Relaxed structures: F-43m InAs(110) on Ia-3 Dy2O3(110)

6 cells of InAs(110) on 2 of Dy2O3(110), with [1-1-1] along [001]; the film is strained by +0.2% and +0.2% in the plane and −0.1% along its normal. The learned potential PET-MAD placed the film on the substrate, for up to three pairs of terminations. DFT then relaxed up to 6 Å on each side of the interface, with the rest of the substrate held and the rest of the film rigid, and the same atoms of each slab alone.

The strained slab of F-43m InAs(110) alone (66 As and 66 In atoms), relaxed in r2SCAN+rVV10:
132
Lattice="6.1025 8.6302 0 -12.205 8.6302 0 0 0 35.84" pbc="T T F"
As -0.935 3.339 6.935
As 3.134 4.777 6.935
As -7.037 7.654 6.935
As -2.969 9.092 6.935
As 1.099 10.53 6.935
As -5.003 14.845 6.935
In 1.527 2.845 7.665
In -4.575 7.16 7.665
In -0.507 8.598 7.665
In 3.561 10.037 7.665
In -6.609 12.913 7.665
In -2.541 14.352 7.665
In -1.371 4.588 9.239
In 2.697 6.027 9.239
In -7.474 8.903 9.239
In -3.405 10.342 9.239
In 0.663 11.78 9.239
In -5.44 16.095 9.239
As -3.913 5.3 9.36
As 0.155 6.739 9.36
As 4.223 8.177 9.36
As -10.016 9.616 9.36
As -5.948 11.054 9.36
As -1.879 12.492 9.36
In 1.665 2.458 11.509
As -0.88 3.182 11.45
As 3.188 4.62 11.45
In -4.437 6.773 11.509
As -6.982 7.497 11.45
In -0.369 8.212 11.509
As -2.914 8.936 11.45
In 3.699 9.65 11.508
As 1.154 10.374 11.45
In -6.472 12.527 11.508
In -2.403 13.965 11.509
As -4.948 14.689 11.45
In -1.383 4.594 13.621
As -3.924 5.309 13.621
In 2.685 6.032 13.621
As 0.144 6.748 13.621
As 4.213 8.186 13.621
In -7.486 8.909 13.621
As -10.027 9.624 13.621
In -3.417 10.348 13.621
As -5.958 11.063 13.621
In 0.651 11.786 13.621
As -1.89 12.501 13.621
In -5.451 16.101 13.621
In 1.668 2.437 15.771
As -0.873 3.152 15.771
As 3.195 4.59 15.771
In -4.434 6.752 15.771
As -6.975 7.467 15.771
In -0.366 8.19 15.771
As -2.907 8.905 15.771
In 3.702 9.629 15.771
As 1.161 10.344 15.771
In -6.468 12.505 15.771
In -2.4 13.944 15.771
As -4.941 14.659 15.771
In -1.383 4.594 17.92
As -3.924 5.309 17.92
In 2.685 6.032 17.92
As 0.144 6.748 17.92
As 4.213 8.186 17.92
In -7.486 8.909 17.92
As -10.027 9.624 17.92
In -3.417 10.348 17.92
As -5.958 11.063 17.92
In 0.651 11.786 17.92
As -1.89 12.501 17.92
In -5.451 16.101 17.92
In 1.668 2.437 20.07
As -0.873 3.152 20.07
As 3.195 4.59 20.07
In -4.434 6.752 20.07
As -6.975 7.467 20.07
In -0.366 8.19 20.07
As -2.907 8.905 20.07
In 3.702 9.629 20.07
As 1.161 10.344 20.07
In -6.468 12.505 20.07
In -2.4 13.944 20.07
As -4.941 14.659 20.07
In -1.383 4.594 22.219
As -3.924 5.309 22.219
In 2.685 6.032 22.219
As 0.144 6.748 22.219
As 4.213 8.186 22.219
In -7.486 8.909 22.219
As -10.027 9.624 22.219
In -3.417 10.348 22.219
As -5.958 11.063 22.219
In 0.651 11.786 22.219
As -1.89 12.501 22.219
In -5.451 16.101 22.219
In 1.667 2.458 24.334
In -4.436 6.773 24.334
In -0.368 8.211 24.334
In 3.701 9.65 24.334
In -6.47 12.527 24.334
In -2.402 13.965 24.334
As -0.878 3.183 24.39
As 3.19 4.622 24.39
As -6.981 7.499 24.39
As -2.913 8.937 24.39
As 1.156 10.375 24.39
As -4.947 14.69 24.39
As -3.912 5.303 26.484
As 0.157 6.741 26.484
As 4.225 8.18 26.484
As -10.014 9.618 26.484
As -5.946 11.056 26.484
As -1.877 12.495 26.484
In -1.371 4.59 26.601
In 2.697 6.029 26.601
In -7.473 8.905 26.601
In -3.405 10.344 26.601
In 0.663 11.782 26.601
In -5.439 16.097 26.601
In 1.532 2.853 28.173
In -4.571 7.168 28.173
In -0.503 8.606 28.173
In 3.566 10.045 28.173
In -6.605 12.921 28.173
In -2.537 14.36 28.173
As -0.931 3.345 28.905
As 3.137 4.784 28.905
As -7.034 7.66 28.905
As -2.966 9.099 28.905
As 1.103 10.537 28.905
As -5 14.852 28.905

The interface (66 As, 80 Dy, 66 In and 120 O atoms), relaxed in r2SCAN+rVV10:
332
Lattice="6.1025 8.6302 0 -12.205 8.6302 0 0 0 56" pbc="T T F"
O -5.233 5.131 7.542
Dy 1.732 5.115 7.503
O -3.74 7.994 7.471
O 5.414 7.994 7.471
O -7.06 9.449 7.46
O 2.094 9.449 7.46
Dy -1.32 13.746 7.503
O -8.284 13.761 7.542
O -0.434 5.513 7.668
Dy -1.75 7.255 7.722
Dy -7.833 11.553 7.705
Dy 1.32 11.553 7.705
O -3.485 14.143 7.668
Dy -4.801 15.885 7.722
O 2.042 3.065 7.792
O -1.009 11.695 7.792
O -2.672 3.267 7.856
Dy -4.907 9.812 7.882
Dy 4.247 9.812 7.882
O -5.723 11.897 7.856
Dy -4.766 6.594 9.086
Dy 4.388 6.594 9.086
O -9.911 8.537 9.09
O -0.758 8.537 9.09
O -7.12 6.392 9.216
O 2.034 6.392 9.216
Dy -1.495 4.277 9.34
Dy -4.546 12.907 9.34
O -0.49 2.267 9.374
Dy -7.655 8.612 9.406
Dy 1.499 8.612 9.406
O -3.541 10.897 9.374
O -2.559 6.322 9.494
O -5.611 14.952 9.494
O -5.421 8.723 9.741
O 3.733 8.723 9.741
Dy -10.522 10.642 9.693
Dy -1.368 10.642 9.693
O -8.19 10.804 9.732
O 0.964 10.804 9.732
O -5.09 5.603 11.132
Dy -1.329 7.393 11.107
O -8.141 14.234 11.132
Dy -4.38 16.023 11.107
O -2.567 3.245 11.155
O -0.474 5.253 11.238
O -5.618 11.875 11.155
O -3.526 13.883 11.238
Dy -1.348 1.363 11.318
Dy -7.429 5.671 11.334
Dy 1.725 5.671 11.334
Dy -4.399 9.993 11.318
O 2.048 3.466 11.404
O -1.004 12.096 11.404
O -8.321 7.826 11.477
O 0.833 7.826 11.477
O -11.358 9.418 11.494
O -2.204 9.418 11.494
Dy -4.761 3.39 11.556
Dy -7.813 12.021 11.556
Dy -1.722 4.454 12.948
O -5.25 8.624 12.869
O 3.904 8.624 12.869
Dy -4.774 13.084 12.948
O -2.324 6.708 12.957
O -5.375 15.338 12.957
O -8.427 10.47 13.1
O 0.727 10.47 13.1
Dy 1.526 2.158 13.189
Dy -4.577 6.473 13.189
Dy 4.577 6.473 13.189
Dy -1.526 10.788 13.189
O -0.727 2.476 13.277
O -3.779 11.106 13.277
O -6.83 6.237 13.42
O 2.324 6.237 13.42
Dy -7.431 8.491 13.43
Dy 1.722 8.491 13.43
O -3.904 4.321 13.508
O -6.955 12.951 13.508
Dy -1.329 0.94 14.816
Dy -4.38 9.57 14.816
O 2.199 3.51 14.892
O -0.852 5.114 14.903
O -0.852 12.14 14.892
O -3.904 13.744 14.903
O -11.208 9.486 14.981
O -2.054 9.486 14.981
Dy -1.722 7.273 15.057
O -8.679 7.698 15.134
O 0.475 7.698 15.134
Dy -7.825 11.588 15.057
Dy 1.329 11.588 15.057
Dy -4.774 15.904 15.057
O -4.048 7.374 15.212
O 5.106 7.374 15.212
O -6.577 9.716 15.222
O 2.576 9.716 15.222
Dy -7.825 5.533 15.298
Dy 1.329 5.533 15.298
O -3.779 4.233 16.606
O -6.83 12.863 16.606
O -0.997 2.112 16.695
Dy 1.329 2.297 16.685
O -4.048 10.743 16.695
Dy -1.722 10.927 16.685
O -6.577 6.612 16.837
O 2.576 6.612 16.837
Dy -1.526 4.315 16.926
Dy -7.628 8.63 16.926
Dy 1.526 8.63 16.926
Dy -4.577 12.945 16.926
O -8.679 10.648 17.014
O 0.475 10.648 17.014
O 0.727 4.397 17.245
Dy -4.38 6.334 17.167
O -2.054 6.518 17.157
O -2.324 13.028 17.245
Dy -7.431 14.964 17.167
O -5.106 15.148 17.157
Dy -4.38 3.097 18.553
O -8.679 7.545 18.629
O 0.475 7.545 18.629
O -11.208 9.887 18.64
O -2.054 9.887 18.64
Dy -7.432 11.727 18.553
O -6.577 9.563 18.718
O 2.576 9.563 18.718
Dy -1.329 1.357 18.794
Dy -7.431 5.672 18.794
Dy 1.722 5.672 18.794
Dy -4.38 9.987 18.794
O -2.199 3.516 18.949
O -4.048 7.774 18.871
O 5.106 7.774 18.871
O -5.25 12.146 18.949
O -5.25 5.12 18.959
Dy -10.876 7.691 19.035
Dy -1.722 7.691 19.035
O -8.301 13.75 18.959
O -2.193 12.934 20.338
O 0.864 4.339 20.395
Dy -7.813 8.787 20.431
Dy 1.296 8.773 20.404
O -8.409 11.041 20.445
O 0.714 11.045 20.448
O -2.322 6.142 20.588
Dy -4.575 6.46 20.633
O -5.375 14.79 20.587
Dy 4.583 6.483 20.683
O -6.818 6.807 20.711
Dy -10.67 10.79 20.651
Dy -1.519 10.761 20.674
O 2.314 6.796 20.805
O -0.726 1.907 20.862
Dy -1.319 4.155 20.886
O -0.881 8.61 20.915
O -3.77 10.579 20.902
Dy -4.347 12.828 20.862
O -9.999 8.642 20.968
Dy -7.387 5.302 22.284
O 2.142 9.456 22.334
O -5.115 5.168 22.411
Dy 1.732 5.265 22.363
O -3.963 7.847 22.352
O 5.289 7.767 22.441
O -6.877 9.517 22.367
O -8.177 13.877 22.535
O 2.107 3.101 22.634
O -2.595 3.371 22.584
Dy -1.78 7.252 22.578
Dy -7.804 11.649 22.587
Dy 1.325 11.601 22.56
Dy -4.729 15.938 22.593
O -0.463 5.412 22.744
O -5.534 12.069 22.688
O -3.502 14.03 22.684
Dy 4.394 9.814 22.805
Dy -4.747 9.895 22.808
O -1.022 11.689 22.761
O -0.73 8.791 23.678
O -7.053 6.668 23.901
O -0.367 2.392 23.974
O -9.852 8.674 23.968
Dy -4.827 6.726 24.052
Dy 4.454 6.66 24.224
Dy 1.5 8.595 24.225
Dy -1.522 4.3 24.25
O -2.763 6.082 24.326
Dy -7.641 8.713 24.341
Dy -4.483 13.01 24.282
O 2.039 6.321 24.533
O 3.633 8.613 24.516
Dy -10.47 10.633 24.459
O -8.274 10.864 24.545
O -5.53 14.921 24.535
Dy -1.272 10.59 24.595
O -5.272 8.864 24.664
O 1.108 10.775 24.705
O -3.517 11.002 24.693
In -4.874 10.281 26.381
As -6.472 12.663 26.528
In 1.352 6.279 26.644
As 5.821 8.726 26.632
As -0.441 12.867 26.626
As -0.054 4.081 26.817
As -0.23 8.47 26.789
In 1.116 10.766 26.944
In -5.259 15.022 26.891
As -6.615 8.408 27.096
In -5.238 6.29 27.527
In 1.127 1.928 27.752
As -3.3 10.569 28.707
As 2.991 6.311 28.785
In 4.415 8.537 28.868
As 2.902 10.709 28.897
In -7.599 12.815 28.883
In -1.831 12.762 28.889
As -3.375 14.912 28.887
In -1.63 4.192 28.953
As -3.146 6.34 29.035
In -1.621 8.548 28.984
In -7.916 8.353 29.288
As -9.129 10.684 29.339
In 1.469 6.343 31.01
In -4.668 10.62 31.009
As -0.15 4.237 31.133
As -0.115 8.472 31.138
As 5.891 8.481 31.092
In 1.368 10.666 31.083
As -6.23 12.764 31.133
As -0.239 12.772 31.052
In -4.765 14.948 31.118
In -4.75 6.25 31.164
As -6.185 8.451 31.23
In 1.258 2.034 31.259
In -1.686 4.163 33.266
As -3.207 6.32 33.266
As 2.895 6.32 33.266
In -7.788 8.478 33.266
In -1.686 8.478 33.266
In 4.416 8.478 33.266
As -9.31 10.635 33.266
As -3.207 10.635 33.266
As 2.895 10.635 33.266
In -7.789 12.793 33.266
In -1.686 12.793 33.266
As -3.207 14.95 33.266
In 1.365 2.005 35.416
As -0.156 4.162 35.415
In -4.737 6.32 35.416
In 1.365 6.32 35.416
As -6.258 8.478 35.415
As -0.156 8.478 35.415
As 5.946 8.478 35.415
In -4.737 10.635 35.416
In 1.365 10.635 35.416
As -6.258 12.793 35.415
As -0.156 12.793 35.415
In -4.737 14.95 35.416
In -1.686 4.163 37.565
As -3.207 6.32 37.565
As 2.895 6.32 37.565
In -7.788 8.478 37.565
In -1.686 8.478 37.565
In 4.416 8.478 37.565
As -9.31 10.635 37.565
As -3.207 10.635 37.565
As 2.895 10.635 37.565
In -7.789 12.793 37.565
In -1.686 12.793 37.565
As -3.207 14.95 37.565
In 1.365 2.005 39.715
As -0.156 4.162 39.715
In -4.737 6.32 39.715
In 1.365 6.32 39.715
As -6.258 8.478 39.715
As -0.156 8.478 39.715
As 5.946 8.478 39.715
In -4.737 10.635 39.715
In 1.365 10.635 39.715
As -6.258 12.793 39.715
As -0.156 12.793 39.715
In -4.737 14.95 39.715
In -1.686 4.163 41.864
As -3.207 6.32 41.864
As 2.895 6.32 41.864
In -7.788 8.478 41.864
In -1.686 8.478 41.864
In 4.416 8.478 41.864
As -9.31 10.635 41.864
As -3.207 10.635 41.864
As 2.895 10.635 41.864
In -7.789 12.793 41.864
In -1.686 12.793 41.864
As -3.207 14.95 41.864
In 1.345 2 43.979
As -0.188 4.157 44.035
In -4.758 6.315 43.979
In 1.345 6.315 43.979
As -6.29 8.472 44.035
As -0.188 8.472 44.035
As 5.915 8.472 44.035
In -4.758 10.63 43.979
In 1.345 10.63 43.979
As -6.29 12.787 44.035
As -0.188 12.787 44.035
In -4.758 14.945 43.979
As -3.197 6.31 46.129
As 2.905 6.31 46.129
As -9.3 10.626 46.129
As -3.197 10.626 46.129
As 2.905 10.626 46.129
As -3.197 14.941 46.129
In -1.678 4.153 46.246
In -7.781 8.468 46.246
In -1.678 8.468 46.246
In 4.424 8.468 46.246
In -7.781 12.783 46.246
In -1.678 12.783 46.246
In 0.927 1.995 47.818
In -5.175 6.31 47.818
In 0.927 6.31 47.818
In -5.175 10.625 47.818
In 0.927 10.625 47.818
In -5.175 14.94 47.818
As -0.358 4.153 48.55
As -6.46 8.468 48.55
As -0.358 8.468 48.55
As 5.745 8.468 48.55
As -6.461 12.783 48.55
As -0.358 12.783 48.55
